Relaxed structures from a DFT study of Sc on Ru's site at the prismatic ⟨a⟩ edge dislocation in Ru (P63/mmc)

They can include metastable forms and reference structures, such as a clean host or a free molecule. Learned potentials proposed many of the starting structures, and made any amorphous part.

The defect in the dipole's cell (Ru647Sc), relaxed in PBEsol with the first 422 atoms held:
648
Lattice="36.5623 0 0 1.2785 27.9945 0 0 0 8.4954" pbc="T T T"
Ru 33.139 1.44 0.001
Ru 16.396 1.511 0.001
Ru 13.59 1.647 0.001
Ru 35.95 1.571 0.001
Ru 2.203 1.706 0.001
Ru 5.069 1.844 0.001
Ru 10.767 1.772 0.001
Ru 7.897 1.909 0.001
Ru 20.654 3.629 0.001
Ru 28.887 3.576 0.001
Ru 17.89 3.741 0.001
Ru 31.65 3.666 0.001
Ru 34.426 3.784 0.001
Ru 0.657 3.914 0.001
Ru 15.121 3.865 0.001
Ru 12.313 3.998 0.001
Ru 3.474 4.056 0.001
Ru 9.509 4.143 0.001
Ru 6.395 4.243 0.001
Ru 22.066 5.915 0.001
Ru 24.777 5.869 0.001
Ru 27.488 5.876 0.001
Ru 30.207 5.932 0.001
Ru 19.352 6 0.001
Ru 32.933 6.026 0.001
Ru 16.627 6.112 0.001
Ru 35.669 6.143 0.001
Ru 13.882 6.231 0.001
Ru 1.887 6.271 0.001
Ru 4.671 6.44 0
Ru 8.126 6.424 0.002
Ru 11.076 6.373 0.001
Ru 23.445 8.224 0.001
Ru 26.122 8.202 0.002
Ru 28.802 8.229 0.001
Ru 20.774 8.295 0.001
Ru 31.477 8.304 0.001
Ru 18.115 8.397 0.001
Ru 34.137 8.417 0.001
Ru 15.479 8.521 0.001
Ru 36.764 8.554 0.001
Ru 2.775 8.739 0.001
Ru 12.884 8.674 0.001
Ru 5.314 8.927 0
Ru 10.343 8.872 0.001
Ru 7.816 8.973 0
Ru 24.787 10.545 0.002
Ru 27.44 10.544 0.001
Ru 22.142 10.601 0.001
Ru 30.089 10.6 0.002
Ru 19.509 10.702 0.001
Ru 32.725 10.705 0.001
Ru 16.89 10.828 0.001
Ru 35.343 10.842 0.001
Ru 1.378 11.002 0.001
Ru 14.286 10.968 0.001
Ru 11.699 11.111 0
Ru 3.963 11.15 0
Ru 9.12 11.232 0
Ru 6.54 11.268 0
Ru 18.256 13.143 0.001
Ru 33.964 13.14 0.001
Ru 15.657 13.281 0.001
Ru 36.562 13.297 0.001
Ru 2.6 13.446 0.001
Ru 13.059 13.422 0.001
Ru 10.453 13.534 0
Ru 5.211 13.555 0
Ru 7.834 13.588 0
Ru 17.01 15.596 0.001
Ru 35.2 15.591 0.001
Ru 1.245 15.732 0.001
Ru 14.404 15.726 0.001
Ru 3.868 15.844 0.001
Ru 11.784 15.834 0.001
Ru 6.508 15.903 0
Ru 9.151 15.898 0
Ru 15.769 18.034 0.001
Ru 36.43 18.025 0.001
Ru 2.503 18.141 0.001
Ru 13.133 18.141 0.001
Ru 5.159 18.216 0.001
Ru 7.822 18.243 0
Ru 10.483 18.217 0.001
Ru 1.092 20.422 0.001
Ru 14.523 20.439 0.001
Ru 3.776 20.514 0.001
Ru 11.845 20.524 0.001
Ru 6.469 20.566 0.001
Ru 9.158 20.57 0.001
Ru 2.343 22.786 0.001
Ru 13.249 22.813 0.001
Ru 5.077 22.868 0.001
Ru 7.804 22.904 0.001
Ru 10.526 22.884 0.001
Ru 37.432 25.022 0.001
Ru 3.651 25.136 0.001
Ru 14.694 25.067 0.001
Ru 6.417 25.216 0.001
Ru 9.171 25.229 0.001
Ru 11.925 25.176 0.001
Ru 35.924 27.229 0.001
Ru 16.175 27.292 0.001
Ru 2.173 27.36 0.001
Ru 13.38 27.418 0.001
Ru 4.981 27.483 0.001
Ru 10.567 27.534 0.001
Ru 7.786 27.562 0.001
Ru 14.957 0.839 2.125
Ru 34.579 0.771 2.125
Ru 0.827 0.902 2.125
Ru 3.659 1.037 2.125
Ru 12.157 0.965 2.125
Ru 6.496 1.134 2.125
Ru 9.307 1.102 2.125
Ru 19.245 2.928 2.125
Ru 30.288 2.863 2.125
Ru 16.472 3.05 2.125
Ru 33.07 2.978 2.125
Ru 35.86 3.106 2.125
Ru 2.108 3.243 2.125
Ru 13.678 3.187 2.125
Ru 10.872 3.315 2.124
Ru 4.968 3.399 2.125
Ru 7.934 3.515 2.124
Ru 23.413 5.112 2.125
Ru 26.134 5.093 2.125
Ru 28.861 5.13 2.125
Ru 20.689 5.183 2.125
Ru 31.595 5.213 2.125
Ru 17.957 5.288 2.125
Ru 34.339 5.323 2.125
Ru 0.541 5.446 2.125
Ru 15.217 5.404 2.125
Ru 12.43 5.527 2.125
Ru 3.346 5.568 2.125
Ru 6.318 5.638 2.125
Ru 9.603 5.611 2.124
Ru 24.779 7.427 2.125
Ru 27.469 7.432 2.125
Ru 22.092 7.472 2.125
Ru 30.161 7.484 2.125
Ru 19.414 7.556 2.125
Ru 32.845 7.577 2.125
Ru 16.748 7.666 2.125
Ru 35.508 7.695 2.125
Ru 1.57 7.84 2.125
Ru 14.112 7.795 2.125
Ru 4.108 8.04 2.125
Ru 6.596 8.019 2.122
Ru 11.534 7.96 2.124
Ru 9.025 8.075 2.125
Ru 23.453 9.779 2.125
Ru 26.115 9.755 2.125
Ru 28.778 9.782 2.125
Ru 20.803 9.855 2.125
Ru 31.433 9.858 2.125
Ru 18.169 9.961 2.125
Ru 34.069 9.974 2.125
Ru 15.552 10.085 2.125
Ru 36.681 10.11 2.125
Ru 12.957 10.219 2.124
Ru 2.706 10.267 2.124
Ru 5.28 10.43 2.124
Ru 10.38 10.374 2.124
Ru 7.823 10.495 2.124
Ru 19.533 12.269 2.125
Ru 32.691 12.267 2.125
Ru 16.926 12.399 2.125
Ru 35.298 12.409 2.125
Ru 14.328 12.541 2.125
Ru 1.331 12.571 2.125
Ru 3.927 12.704 2.124
Ru 11.735 12.678 2.124
Ru 6.529 12.803 2.124
Ru 9.135 12.777 2.124
Ru 15.679 14.852 2.125
Ru 36.534 14.86 2.125
Ru 2.579 14.997 2.124
Ru 13.073 14.981 2.124
Ru 5.198 15.096 2.124
Ru 7.83 15.126 2.124
Ru 10.457 15.081 2.124
Ru 1.212 17.295 2.125
Ru 14.427 17.294 2.125
Ru 3.847 17.399 2.124
Ru 11.796 17.395 2.124
Ru 6.497 17.454 2.124
Ru 9.149 17.451 2.124
Ru 2.46 19.695 2.125
Ru 13.163 19.7 2.124
Ru 5.136 19.769 2.124
Ru 7.815 19.795 2.124
Ru 10.493 19.772 2.124
Ru 1.005 21.973 2.125
Ru 14.585 21.995 2.125
Ru 3.73 22.066 2.125
Ru 6.45 22.121 2.124
Ru 9.16 22.127 2.124
Ru 11.872 22.081 2.124
Ru 2.289 24.333 2.125
Ru 5.052 24.422 2.124
Ru 10.537 24.442 2.125
Ru 13.284 24.367 2.125
Ru 7.796 24.463 2.124
Ru 14.748 26.611 2.125
Ru 37.363 26.559 2.125
Ru 3.606 26.682 2.125
Ru 11.949 26.733 2.125
Ru 6.4 26.777 2.125
Ru 9.174 26.795 2.124
Ru 33.139 1.44 4.249
Ru 16.396 1.511 4.249
Ru 13.59 1.647 4.249
Ru 35.95 1.571 4.249
Ru 2.203 1.706 4.249
Ru 5.069 1.844 4.248
Ru 10.767 1.772 4.249
Ru 7.897 1.909 4.248
Ru 20.654 3.629 4.249
Ru 28.887 3.576 4.249
Ru 17.89 3.741 4.249
Ru 31.65 3.666 4.249
Ru 34.426 3.784 4.249
Ru 0.657 3.914 4.249
Ru 15.121 3.864 4.249
Ru 12.313 3.998 4.249
Ru 3.474 4.056 4.248
Ru 9.509 4.143 4.249
Ru 6.395 4.243 4.249
Ru 22.066 5.915 4.249
Ru 24.777 5.869 4.249
Ru 27.488 5.876 4.249
Ru 30.207 5.932 4.249
Ru 19.352 6 4.249
Ru 32.933 6.026 4.249
Ru 16.627 6.112 4.249
Ru 35.669 6.143 4.249
Ru 13.882 6.231 4.248
Ru 1.887 6.271 4.248
Ru 4.671 6.439 4.248
Ru 8.126 6.424 4.25
Ru 11.076 6.373 4.249
Ru 23.445 8.224 4.249
Ru 26.122 8.202 4.249
Ru 28.802 8.229 4.249
Ru 20.774 8.295 4.249
Ru 31.477 8.304 4.249
Ru 18.115 8.397 4.249
Ru 34.137 8.417 4.249
Ru 15.479 8.521 4.249
Ru 36.764 8.554 4.249
Ru 2.775 8.739 4.248
Ru 12.884 8.674 4.248
Ru 5.314 8.927 4.248
Ru 10.343 8.872 4.249
Ru 7.816 8.973 4.247
Ru 24.787 10.545 4.249
Ru 27.44 10.544 4.249
Ru 22.142 10.601 4.249
Ru 30.089 10.6 4.249
Ru 19.509 10.702 4.249
Ru 32.725 10.705 4.249
Ru 16.89 10.828 4.249
Ru 35.343 10.842 4.249
Ru 1.378 11.002 4.248
Ru 14.286 10.968 4.249
Ru 11.699 11.111 4.248
Ru 3.963 11.15 4.248
Ru 9.12 11.232 4.248
Ru 6.54 11.268 4.248
Ru 18.256 13.143 4.249
Ru 33.964 13.14 4.249
Ru 15.657 13.281 4.249
Ru 36.562 13.297 4.249
Ru 2.6 13.446 4.248
Ru 13.059 13.422 4.248
Ru 10.453 13.534 4.248
Ru 5.211 13.555 4.248
Ru 7.834 13.588 4.248
Ru 17.01 15.596 4.249
Ru 35.2 15.591 4.249
Ru 1.245 15.732 4.248
Ru 14.404 15.726 4.248
Ru 3.868 15.844 4.248
Ru 11.784 15.834 4.248
Ru 6.508 15.903 4.248
Ru 9.151 15.898 4.248
Ru 15.769 18.034 4.249
Ru 36.43 18.025 4.249
Ru 2.503 18.141 4.248
Ru 13.133 18.141 4.248
Ru 5.159 18.216 4.248
Ru 7.822 18.243 4.248
Ru 10.483 18.217 4.248
Ru 1.092 20.422 4.249
Ru 14.523 20.439 4.248
Ru 3.776 20.514 4.248
Ru 11.845 20.524 4.248
Ru 6.469 20.566 4.248
Ru 9.158 20.57 4.248
Ru 2.343 22.786 4.249
Ru 13.249 22.813 4.248
Ru 5.077 22.868 4.248
Ru 7.804 22.904 4.248
Ru 10.526 22.884 4.248
Ru 37.432 25.022 4.249
Ru 3.651 25.136 4.249
Ru 14.694 25.067 4.249
Ru 6.417 25.216 4.248
Ru 9.171 25.229 4.248
Ru 11.925 25.176 4.248
Ru 35.924 27.229 4.249
Ru 16.175 27.292 4.249
Ru 2.173 27.36 4.249
Ru 13.38 27.418 4.249
Ru 4.981 27.483 4.249
Ru 10.567 27.534 4.248
Ru 7.786 27.562 4.248
Ru 14.957 0.839 6.372
Ru 34.579 0.771 6.373
Ru 0.827 0.902 6.372
Ru 3.659 1.037 6.372
Ru 12.157 0.965 6.373
Ru 6.496 1.134 6.372
Ru 9.307 1.102 6.372
Ru 19.245 2.928 6.373
Ru 30.288 2.863 6.373
Ru 16.472 3.05 6.373
Ru 33.07 2.978 6.373
Ru 35.86 3.106 6.372
Ru 2.108 3.243 6.372
Ru 13.678 3.187 6.373
Ru 10.872 3.315 6.372
Ru 4.968 3.399 6.372
Ru 7.934 3.515 6.372
Ru 23.413 5.112 6.373
Ru 26.134 5.093 6.373
Ru 28.861 5.13 6.373
Ru 20.689 5.183 6.373
Ru 31.595 5.213 6.373
Ru 17.957 5.288 6.373
Ru 34.339 5.323 6.372
Ru 0.541 5.446 6.372
Ru 15.217 5.404 6.373
Ru 12.43 5.527 6.373
Ru 3.346 5.568 6.373
Ru 6.318 5.638 6.373
Ru 9.602 5.611 6.372
Ru 24.779 7.427 6.373
Ru 27.469 7.432 6.373
Ru 22.092 7.472 6.373
Ru 30.161 7.484 6.373
Ru 19.414 7.556 6.373
Ru 32.845 7.577 6.372
Ru 16.748 7.666 6.373
Ru 35.508 7.695 6.373
Ru 1.57 7.84 6.373
Ru 14.112 7.795 6.372
Ru 4.108 8.04 6.372
Ru 6.596 8.019 6.37
Ru 11.534 7.96 6.372
Ru 9.025 8.075 6.372
Ru 23.453 9.779 6.373
Ru 26.115 9.755 6.373
Ru 28.778 9.782 6.373
Ru 20.803 9.855 6.373
Ru 31.433 9.858 6.373
Ru 18.169 9.961 6.373
Ru 34.069 9.974 6.373
Ru 15.552 10.085 6.372
Ru 36.681 10.11 6.372
Ru 12.957 10.219 6.372
Ru 2.706 10.267 6.372
Ru 5.28 10.43 6.371
Ru 10.38 10.374 6.372
Ru 7.823 10.495 6.371
Ru 19.533 12.269 6.373
Ru 32.691 12.267 6.373
Ru 16.926 12.399 6.372
Ru 35.298 12.409 6.372
Ru 14.328 12.541 6.372
Ru 1.331 12.571 6.372
Ru 3.927 12.704 6.372
Ru 11.735 12.678 6.372
Ru 6.529 12.803 6.371
Ru 9.135 12.777 6.371
Ru 15.679 14.852 6.372
Ru 36.534 14.86 6.372
Ru 2.579 14.997 6.372
Ru 13.073 14.981 6.372
Ru 5.198 15.096 6.371
Ru 7.83 15.126 6.372
Ru 10.457 15.081 6.371
Ru 1.212 17.295 6.372
Ru 14.427 17.294 6.372
Ru 3.847 17.399 6.372
Ru 11.796 17.395 6.372
Ru 6.497 17.454 6.372
Ru 9.149 17.451 6.372
Ru 2.46 19.695 6.372
Ru 13.163 19.7 6.372
Ru 5.136 19.769 6.372
Ru 7.815 19.795 6.372
Ru 10.493 19.772 6.372
Ru 1.005 21.973 6.372
Ru 14.585 21.995 6.372
Ru 3.73 22.066 6.372
Ru 6.45 22.121 6.372
Ru 9.16 22.127 6.372
Ru 11.872 22.081 6.372
Ru 2.289 24.333 6.372
Ru 5.052 24.422 6.372
Ru 10.537 24.442 6.372
Ru 13.284 24.367 6.372
Ru 7.796 24.463 6.372
Ru 14.748 26.611 6.372
Ru 37.363 26.559 6.372
Ru 3.606 26.682 6.372
Ru 11.949 26.733 6.372
Ru 6.4 26.777 6.372
Ru 9.174 26.795 6.372
Ru 22.001 1.241 0.001
Ru 24.768 1.18 0.002
Ru 27.536 1.205 0.002
Ru 30.338 1.322 0.001
Ru 19.192 1.386 0
Ru 23.403 3.545 0.001
Ru 26.14 3.526 0.001
Ru 23.478 12.915 0.002
Ru 26.106 12.873 0.002
Ru 28.738 12.906 0.001
Ru 20.864 13.015 0.001
Ru 31.355 13.006 0.001
Ru 24.798 15.219 0.002
Ru 27.405 15.202 0.001
Ru 22.199 15.32 0.002
Ru 30.008 15.304 0.002
Ru 32.602 15.432 0.001
Ru 19.607 15.451 0.001
Ru 26.103 17.495 0.004
Ru 31.229 17.737 0.001
Ru 20.97 17.768 0.001
Ru 18.379 17.906 0.001
Ru 33.817 17.887 0.001
Ru 22.38 20.039 0.001
Ru 27.317 19.972 0.026
Ru 19.808 20.2 0.004
Ru 32.372 20.168 0
Ru 17.179 20.327 0.001
Ru 34.998 20.302 0.001
Ru 24.17 22.306 0.041
Ru 27.895 22.26 0.037
Ru 30.68 22.435 0
Ru 21.442 22.471 0.002
Ru 18.687 22.59 0.001
Ru 33.446 22.555 0.001
Ru 15.97 22.709 0.001
Ru 36.176 22.678 0.002
Ru 29.054 24.63 0.018
Ru 23.016 24.687 0.011
Ru 20.237 24.814 0
Ru 31.87 24.767 0.001
Ru 17.452 24.95 0.002
Ru 34.663 24.901 0.002
Ru 24.653 26.84 0
Ru 21.768 27.028 0.002
Ru 30.31 26.969 0.007
Ru 33.128 27.106 0.001
Ru 18.971 27.162 0.002
Ru 24.894 19.938 0.055
Ru 23.386 0.43 2.125
Ru 26.146 0.407 2.126
Ru 28.967 0.519 2.125
Ru 20.557 0.575 2.125
Ru 31.77 0.645 2.125
Ru 17.763 0.707 2.125
Ru 22.019 2.807 2.125
Ru 24.769 2.755 2.125
Ru 27.519 2.771 2.125
Ru 24.786 12.099 2.125
Ru 27.43 12.097 2.125
Ru 22.152 12.162 2.125
Ru 30.068 12.157 2.125
Ru 26.101 14.414 2.126
Ru 28.726 14.448 2.125
Ru 23.48 14.461 2.125
Ru 20.875 14.571 2.125
Ru 31.335 14.557 2.125
Ru 18.278 14.712 2.125
Ru 33.934 14.705 2.125
Ru 27.395 16.735 2.126
Ru 24.807 16.764 2.125
Ru 22.232 16.884 2.125
Ru 29.968 16.861 2.126
Ru 19.642 17.02 2.125
Ru 32.558 16.995 2.125
Ru 17.043 17.164 2.125
Ru 35.156 17.157 2.125
Ru 26.119 19.022 2.126
Ru 23.577 19.124 2.125
Ru 28.618 19.085 2.126
Ru 21.037 19.32 2.125
Ru 31.158 19.281 2.125
Ru 33.737 19.445 2.125
Ru 18.446 19.47 2.125
Ru 15.817 19.595 2.125
Ru 36.364 19.579 2.125
Ru 29.46 21.525 2.125
Ru 22.719 21.592 2.125
Ru 25.768 21.591 2.127
Ru 32.116 21.739 2.125
Ru 20.012 21.768 2.125
Ru 17.287 21.879 2.125
Ru 34.863 21.851 2.125
Ru 27.65 23.726 2.125
Ru 24.375 23.841 2.124
Ru 21.593 24.004 2.124
Ru 30.508 23.957 2.125
Ru 18.794 24.134 2.125
Ru 33.319 24.091 2.125
Ru 36.086 24.217 2.125
Ru 16.04 24.255 2.125
Ru 26.057 25.995 2.126
Ru 23.166 26.219 2.125
Ru 28.883 26.155 2.125
Ru 31.768 26.301 2.125
Ru 20.334 26.353 2.125
Ru 34.564 26.436 2.125
Ru 17.535 26.489 2.125
Ru 22.001 1.241 4.249
Ru 24.768 1.18 4.249
Ru 27.536 1.205 4.249
Ru 30.338 1.322 4.249
Ru 19.192 1.386 4.25
Ru 23.403 3.545 4.249
Ru 26.14 3.526 4.249
Ru 23.478 12.914 4.249
Ru 26.106 12.873 4.249
Ru 28.738 12.906 4.25
Ru 20.864 13.015 4.25
Ru 31.355 13.006 4.25
Ru 24.798 15.219 4.249
Ru 27.405 15.202 4.25
Ru 22.198 15.32 4.249
Ru 30.008 15.304 4.249
Ru 32.602 15.432 4.249
Ru 19.608 15.451 4.249
Ru 26.103 17.495 4.247
Ru 31.23 17.738 4.25
Ru 18.379 17.906 4.25
Ru 33.817 17.887 4.249
Ru 24.894 19.939 4.196
Ru 27.317 19.971 4.226
Ru 19.808 20.2 4.247
Ru 32.372 20.168 4.25
Ru 17.179 20.327 4.249
Ru 34.998 20.302 4.249
Ru 24.171 22.308 4.21
Ru 27.894 22.259 4.211
Ru 30.68 22.436 4.25
Ru 21.441 22.471 4.247
Ru 18.688 22.59 4.249
Ru 33.447 22.555 4.249
Ru 15.97 22.709 4.248
Ru 36.176 22.677 4.249
Ru 29.054 24.63 4.232
Ru 23.015 24.687 4.24
Ru 20.237 24.815 4.249
Ru 31.87 24.767 4.249
Ru 17.452 24.95 4.248
Ru 34.663 24.902 4.248
Ru 24.653 26.841 4.25
Ru 21.767 27.028 4.248
Ru 30.31 26.969 4.243
Ru 33.128 27.106 4.249
Ru 18.971 27.162 4.248
Ru 23.548 17.624 4.255
Ru 28.65 17.589 4.255
Ru 20.97 17.768 4.25
Ru 22.38 20.039 4.25
Ru 29.828 19.972 4.254
Ru 26.056 24.326 4.284
Ru 27.435 26.821 4.252
Ru 23.387 0.428 6.373
Ru 26.147 0.409 6.373
Ru 28.968 0.515 6.373
Ru 20.561 0.569 6.373
Ru 31.77 0.645 6.373
Ru 17.763 0.706 6.372
Ru 22.018 2.807 6.373
Ru 24.769 2.753 6.373
Ru 27.52 2.772 6.373
Ru 24.786 12.1 6.373
Ru 27.43 12.098 6.373
Ru 22.152 12.162 6.373
Ru 30.068 12.157 6.373
Ru 26.101 14.413 6.373
Ru 23.483 14.463 6.373
Ru 28.723 14.452 6.373
Ru 20.876 14.574 6.373
Ru 31.333 14.56 6.373
Ru 18.278 14.712 6.373
Ru 33.934 14.705 6.373
Ru 27.389 16.74 6.373
Ru 24.807 16.758 6.373
Ru 22.231 16.892 6.373
Ru 29.967 16.867 6.373
Ru 19.642 17.02 6.373
Ru 32.557 16.997 6.373
Ru 17.043 17.164 6.373
Ru 35.156 17.156 6.373
Ru 26.094 19.031 6.374
Ru 28.593 19.116 6.373
Ru 23.597 19.155 6.373
Ru 21.04 19.32 6.373
Ru 31.153 19.279 6.373
Ru 33.735 19.446 6.373
Ru 18.448 19.472 6.373
Ru 15.818 19.595 6.372
Ru 36.364 19.579 6.373
Ru 29.447 21.543 6.373
Ru 22.693 21.586 6.372
Sc 26.007 21.704 6.373
Ru 32.121 21.739 6.373
Ru 20.014 21.769 6.373
Ru 17.286 21.88 6.373
Ru 34.862 21.852 6.373
Ru 24.324 23.835 6.372
Ru 27.768 23.783 6.373
Ru 21.599 24.004 6.373
Ru 30.5 23.964 6.373
Ru 18.79 24.134 6.372
Ru 33.326 24.092 6.373
Ru 36.085 24.217 6.373
Ru 16.042 24.256 6.372
Ru 26.05 25.996 6.373
Ru 23.159 26.209 6.372
Ru 28.916 26.163 6.373
Ru 31.765 26.304 6.373
Ru 20.329 26.354 6.372
Ru 34.566 26.436 6.373
Ru 17.535 26.489 6.372
Ru 23.548 17.625 8.491
Ru 28.65 17.589 8.492
Ru 29.828 19.972 8.492
Ru 26.055 24.326 8.463
Ru 27.435 26.821 8.494
